Relaxed surfaces of InLiO2 (R-3m)

Miller indices refer to the conventional cell with roughly a = 3.3 Å, c = 14.3 Å. A slab's termination, or an adsorbate's site, needn't be the most stable one. Unless it was free, the lattice is the bulk crystal's, which may come from another functional.

A (0001) slab (6 In, 6 Li and 12 O atoms), relaxed in r2SCAN:
24
Lattice="3.1756 0 0 0 5.5002 0 0 0 29.307" pbc="T T F"
Li 0 0.065 7.611
O 1.588 4.64 8.393
O 0 1.679 8.573
In 0 3.577 9.528
In 1.588 0.864 9.804
O 1.588 2.75 10.846
O 0 5.342 10.864
Li 1.588 4.485 12.102
Li 0 1.985 12.204
O 0 3.65 13.45
O 1.588 0.929 13.469
In 0 0 14.653
In 1.588 2.75 14.653
O 1.588 4.572 15.838
O 0 1.85 15.857
Li 0 3.515 17.103
Li 1.588 1.015 17.205
O 0 0.158 18.443
O 1.588 2.75 18.46
In 1.588 4.636 19.503
In 0 1.924 19.779
O 0 3.821 20.734
O 1.588 0.861 20.914
Li 0 5.435 21.696

A (10-17) slab (14 In, 14 Li and 28 O atoms), relaxed in r2SCAN:
56
Lattice="6.3511 0 0 -1.5878 8.1282 0 0 0 26.156" pbc="T T F"
Li 0.013 4.149 7.365
O 1.516 2.947 7.651
O 4.893 2.917 7.667
In 3.214 1.62 8.019
In 0.046 1.424 8.2
O 1.71 0.189 8.384
O 4.738 0.162 8.451
Li 4.361 6.848 9.01
Li 1.515 7.068 8.98
O 0.019 5.207 9.22
O 3.219 5.274 9.399
In 1.633 3.818 9.652
In 4.78 3.782 9.701
O 3.192 2.353 10.1
O 0.042 2.353 10.174
Li 1.69 0.918 10.623
Li 4.696 0.875 10.623
O 1.576 7.424 11.03
O 4.742 7.405 10.989
In -0.01 5.968 11.333
In 3.165 5.93 11.453
O 1.561 4.505 11.753
O 4.794 4.509 11.782
Li 0.088 3.012 12.179
Li 3.13 2.971 12.245
O 4.743 1.438 12.677
O 1.61 1.461 12.714
In 0.008 0.024 13.037
In 1.58 8.104 13.119
O -0.022 6.667 13.442
O 3.196 6.69 13.479
Li 4.809 5.157 13.911
Li 1.5 5.116 13.977
O 0.026 3.623 14.403
O 3.145 3.62 14.374
In 4.774 2.198 14.703
In 1.597 2.16 14.823
O 0.012 0.705 15.126
O 3.197 0.723 15.167
Li -0.102 7.21 15.533
Li 3.243 7.253 15.533
O 1.546 5.775 15.982
O 4.747 5.775 16.056
In -0.046 4.31 16.504
In 3.159 4.346 16.455
O 4.72 2.854 16.757
O 1.569 2.921 16.936
Li 3.577 1.28 17.146
Li 0.073 1.06 17.176
O 3.201 7.966 17.705
O -0.122 7.939 17.772
In 1.542 6.704 17.956
In 4.725 6.509 18.137
O 0.072 5.181 18.505
O 3.046 5.211 18.489
Li 1.574 3.98 18.791

A (1 0 -1 10) slab (8 In, 8 Li and 16 O atoms), relaxed in r2SCAN with the first 14 atoms held:
32
Lattice="3.1756 0 0 0 10.4367 0 0 0 24.7648" pbc="T T F"
Li 0 3.577 10.41
In 1.588 8.796 10.41
O 0 7.419 11.022
O 1.588 2.151 11.114
In 0 0.774 11.725
Li 1.588 5.993 11.725
O 1.588 9.835 12.336
O 0 4.566 12.428
In 1.588 3.19 13.04
Li 0 8.408 13.04
O 0 1.814 13.651
O 1.588 6.982 13.743
Li 1.588 0.387 14.354
In 0 5.606 14.354
O 0 5.134 7.267
In 1.588 3.885 7.868
Li 0 8.985 8.089
O 0 2.564 8.49
O 1.588 7.879 8.462
In 0 6.351 9.021
Li 1.588 1.457 9.205
O 0 10.172 9.748
O 1.588 5.061 9.767
O 1.588 4.229 15.017
O 0 9.34 14.998
Li 0 2.508 15.56
In 1.588 8.05 15.744
O 1.588 1.401 16.275
O 0 6.523 16.303
Li 1.588 5.416 16.675
In 0 0.08 16.896
O 1.588 9.267 17.497
